Relaxed structures: Immm CsS(101) on Imma BaPbO3(121)

3 cells of CsS(101) on 2 of BaPbO3(121), with [11-1] along [1-11]; the film is strained by −4.1% and −4.2% in the plane and +5.3% along its normal. The learned potential PET-MAD placed the film on the substrate, for up to three pairs of terminations. DFT then relaxed up to 6 Å on each side of the interface, with the rest of the substrate held and the rest of the film rigid, and the same atoms of each slab alone.

The interface (32 Ba, 30 Cs, 96 O, 32 Pb and 30 S atoms), relaxed in r2SCAN+rVV10:
220
Lattice="6.0424 0 0 -0.1649 17.1658 0 0 0 61.44" pbc="T T F"
O 4.988 4.106 6.873
O 1.25 8.463 6.899
O 4.906 12.689 6.873
O 1.168 17.046 6.899
Ba 0.142 6.202 7.906
Ba 0.06 14.785 7.906
Ba 0.107 1.928 7.953
Pb 3.318 4.101 8.047
O 2.891 6.211 7.984
Pb 2.936 8.374 8.049
Ba 0.025 10.511 7.953
Pb 3.236 12.684 8.047
O 2.809 14.794 7.984
Pb 2.853 16.957 8.049
O 3.38 1.92 8.207
O 3.298 10.503 8.207
O 1.443 4.022 9.103
O 4.807 8.169 9.118
O 1.36 12.605 9.103
O 4.724 16.752 9.118
O 4.428 4.341 9.859
O 1.855 8.425 9.894
O 4.346 12.923 9.859
O 1.773 17.008 9.894
O 5.972 1.967 10.744
O 5.889 10.55 10.744
Ba 3.18 1.961 11.027
Pb 0.141 4.105 11.01
Pb 0.057 8.414 11.007
Ba 3.097 10.544 11.027
Pb 0.058 12.688 11.01
Pb -0.025 16.997 11.007
Ba 3.106 6.284 11.052
Ba 3.024 14.867 11.052
O 0.306 6.261 11.15
O 0.224 14.843 11.15
O 1.823 3.846 12.33
O 4.379 8.423 12.31
O 1.741 12.429 12.33
O 4.296 17.006 12.31
O 1.453 0.129 12.732
O 1.371 8.712 12.732
O 4.858 4.135 12.752
O 4.775 12.718 12.752
O 2.875 6.291 13.82
O 2.793 14.874 13.82
Pb 3.115 4.148 14.041
Ba 0.087 6.274 14.028
Pb 3.074 8.439 14.041
Pb 3.032 12.73 14.041
Ba 0.004 14.857 14.028
Pb 2.991 17.022 14.041
Ba 0.1 2.021 14.055
Ba 0.018 10.604 14.055
O 3.354 2.004 14.262
O 3.272 10.587 14.262
O 1.372 4.16 15.331
O 1.289 12.743 15.331
O 4.776 8.166 15.351
O 4.694 16.749 15.351
O 4.406 4.449 15.753
O 1.768 8.456 15.773
O 4.324 13.032 15.753
O 1.686 17.038 15.773
O 5.911 2.029 16.841
O 5.828 10.611 16.841
Ba 3.122 2.011 17.049
Ba 3.04 10.594 17.049
Pb 0.067 4.176 17.062
Ba 3.054 6.341 17.076
Pb 0.025 8.468 17.062
Pb -0.016 12.759 17.062
Ba 2.971 14.924 17.076
Pb -0.057 17.051 17.062
O 0.265 6.324 17.283
O 0.182 14.907 17.283
O 1.769 3.903 18.372
O 4.325 8.48 18.352
O 1.687 12.486 18.372
O 4.242 17.063 18.352
O 1.399 0.187 18.774
O 4.804 4.193 18.793
O 1.317 8.77 18.774
O 4.721 12.776 18.793
O 2.821 6.349 19.862
O 2.739 14.932 19.862
Ba 0.046 2.079 20.096
Pb 3.061 4.205 20.083
Ba 0.033 6.332 20.07
Pb 3.02 8.497 20.083
Ba -0.036 10.662 20.096
Pb 2.978 12.788 20.083
Ba -0.05 14.915 20.07
Pb 2.937 17.079 20.083
O 3.3 2.062 20.304
O 3.218 10.644 20.304
O 1.318 4.217 21.373
O 4.722 8.224 21.393
O 1.236 12.8 21.373
O 4.64 16.806 21.393
O 4.352 4.507 21.795
O 1.714 8.513 21.814
O 4.27 13.09 21.795
O 1.632 17.096 21.814
O 5.857 2.086 22.883
O 5.774 10.669 22.883
Ba 3.068 2.069 23.091
Pb 0.013 4.234 23.104
Ba 3 6.399 23.117
Pb -0.029 8.525 23.104
Ba 2.986 10.652 23.091
Pb -0.07 12.817 23.104
Ba 2.917 14.982 23.117
Pb -0.111 17.108 23.104
O 0.211 6.382 23.325
O 0.128 14.965 23.325
O 1.715 3.961 24.414
O 4.271 8.538 24.394
O 1.633 12.544 24.414
O 4.189 17.12 24.394
O 1.345 0.244 24.816
O 4.75 4.25 24.835
O 1.263 8.827 24.816
O 4.667 12.833 24.835
O 2.807 6.411 26.017
Ba -0.003 2.141 26.126
Pb 3.029 4.269 26.119
Ba -0.011 6.383 26.051
Pb 2.952 8.561 26.122
Ba -0.09 10.726 26.098
Pb 2.942 12.835 26.123
Ba -0.109 14.999 26.076
O 2.742 14.997 26.068
Pb 2.867 17.157 26.115
O 3.221 2.138 26.367
O 3.132 10.693 26.404
O 1.27 4.286 27.331
O 4.712 8.316 27.31
O 1.15 12.873 27.279
O 4.606 16.965 27.329
O 1.686 0.048 27.977
O 4.378 4.481 28.009
O 1.654 8.548 28.016
O 4.243 13.009 28.01
O 5.858 10.728 28.976
Ba 3.026 2.179 29.058
O 5.871 2.161 29.069
Pb 5.818 8.564 29.089
Ba 2.986 10.715 29.13
Pb 0.072 12.876 29.103
Ba 2.865 15.067 29.096
Pb 5.712 17.156 29.133
Pb 0.17 4.308 29.162
Ba 2.97 6.44 29.199
O 0.041 15.037 29.267
O 0.137 6.465 29.521
O 4.176 0.012 30.32
O 1.864 4.193 30.322
O 4.173 8.571 30.344
O 1.775 12.8 30.28
Cs 5.868 7.233 32.582
Cs 4.182 1.472 32.81
Cs 1.866 13.033 33.056
S 4.22 4.756 34.381
S 3.012 6.435 34.392
S 1.154 0.74 34.476
S 0.103 10.423 34.499
S 4.932 12.104 34.501
S 2.176 16.207 34.505
Cs 1.221 3.897 35.725
Cs 3.128 9.536 35.786
Cs 5.19 15.326 35.784
Cs 4.288 6.03 37.606
Cs 2.347 0.329 37.684
Cs 0.208 11.754 37.672
S 2.406 3.443 39.041
S 4.365 9.165 39.041
S 0.282 14.887 39.041
S 1.318 5.248 39.101
S 3.277 10.97 39.101
S 5.236 16.692 39.101
Cs 5.464 2.646 40.428
Cs 1.38 8.367 40.428
Cs 3.34 14.089 40.428
Cs 2.296 4.614 42.395
Cs 4.255 10.336 42.395
Cs 0.172 16.058 42.395
S 0.404 2.012 43.721
S 2.363 7.734 43.721
S 4.323 13.456 43.721
S 5.359 3.817 43.781
S 1.276 9.539 43.781
S 3.235 15.261 43.781
Cs 3.462 1.214 45.108
Cs 5.421 6.936 45.108
Cs 1.338 12.658 45.108
Cs 0.295 3.183 47.075
Cs 2.254 8.905 47.075
Cs 4.213 14.626 47.075
S 4.445 0.58 48.402
S 0.362 6.302 48.402
S 2.321 12.024 48.402
S 3.357 2.386 48.462
S 5.317 8.108 48.462
S 1.233 13.83 48.462
Cs 3.433 5.519 49.828
Cs 5.392 11.241 49.828
Cs 1.309 16.963 49.828
Cs 4.373 1.776 51.745
Cs 0.29 7.498 51.745
Cs 2.249 13.22 51.745
S 4.508 4.915 53.089
S 0.425 10.637 53.089
S 2.384 16.359 53.089
S 1.361 0.934 53.174
S 3.321 6.656 53.174
S 5.28 12.378 53.174
Cs 1.541 4.114 54.483
Cs 3.5 9.836 54.483
Cs 5.459 15.558 54.483

The strained slab of Immm CsS(101) alone (30 Cs and 30 S atoms), relaxed in r2SCAN+rVV10:
60
Lattice="6.0424 0 0 -0.1649 17.1658 0 0 0 34.56" pbc="T T F"
Cs 4.153 1.739 6.534
Cs 0.069 7.46 6.536
Cs 2.021 13.181 6.538
S 1.19 0.926 7.927
S 4.358 4.915 7.891
S 3.15 6.645 7.93
S 0.265 10.636 7.889
S 5.102 12.369 7.932
S 2.233 16.36 7.891
Cs 1.353 4.073 9.316
Cs 3.308 9.792 9.318
Cs 5.27 15.52 9.316
Cs 2.328 0.363 11.192
Cs 4.288 6.082 11.195
Cs 0.199 11.809 11.192
S 2.413 3.496 12.584
S 1.325 5.302 12.644
S 4.372 9.218 12.584
S 3.284 11.024 12.644
S 0.289 14.94 12.584
S 5.244 16.746 12.644
Cs 5.471 2.699 13.971
Cs 1.388 8.421 13.971
Cs 3.347 14.143 13.971
Cs 2.304 4.667 15.938
Cs 4.263 10.389 15.938
Cs 0.18 16.111 15.938
S 0.412 2.065 17.264
S 5.366 3.871 17.324
S 2.371 7.787 17.264
S 1.283 9.593 17.324
S 4.33 13.509 17.264
S 3.242 15.315 17.324
Cs 3.47 1.268 18.651
Cs 5.429 6.99 18.651
Cs 1.346 12.712 18.651
Cs 0.302 3.236 20.618
Cs 2.261 8.958 20.618
Cs 4.221 14.68 20.618
S 4.453 0.634 21.945
S 0.369 6.356 21.945
S 2.329 12.078 21.945
S 3.365 2.439 22.005
S 5.324 8.161 22.005
S 1.241 13.883 22.005
Cs 3.44 5.573 23.371
Cs 5.399 11.294 23.371
Cs 1.316 17.017 23.371
Cs 4.381 1.829 25.288
Cs 0.297 7.551 25.288
Cs 2.256 13.273 25.288
S 4.516 4.968 26.632
S 0.433 10.69 26.632
S 2.392 16.412 26.632
S 1.369 0.987 26.717
S 3.328 6.709 26.717
S 5.287 12.431 26.717
Cs 1.548 4.168 28.026
Cs 3.508 9.89 28.026
Cs 5.467 15.612 28.026
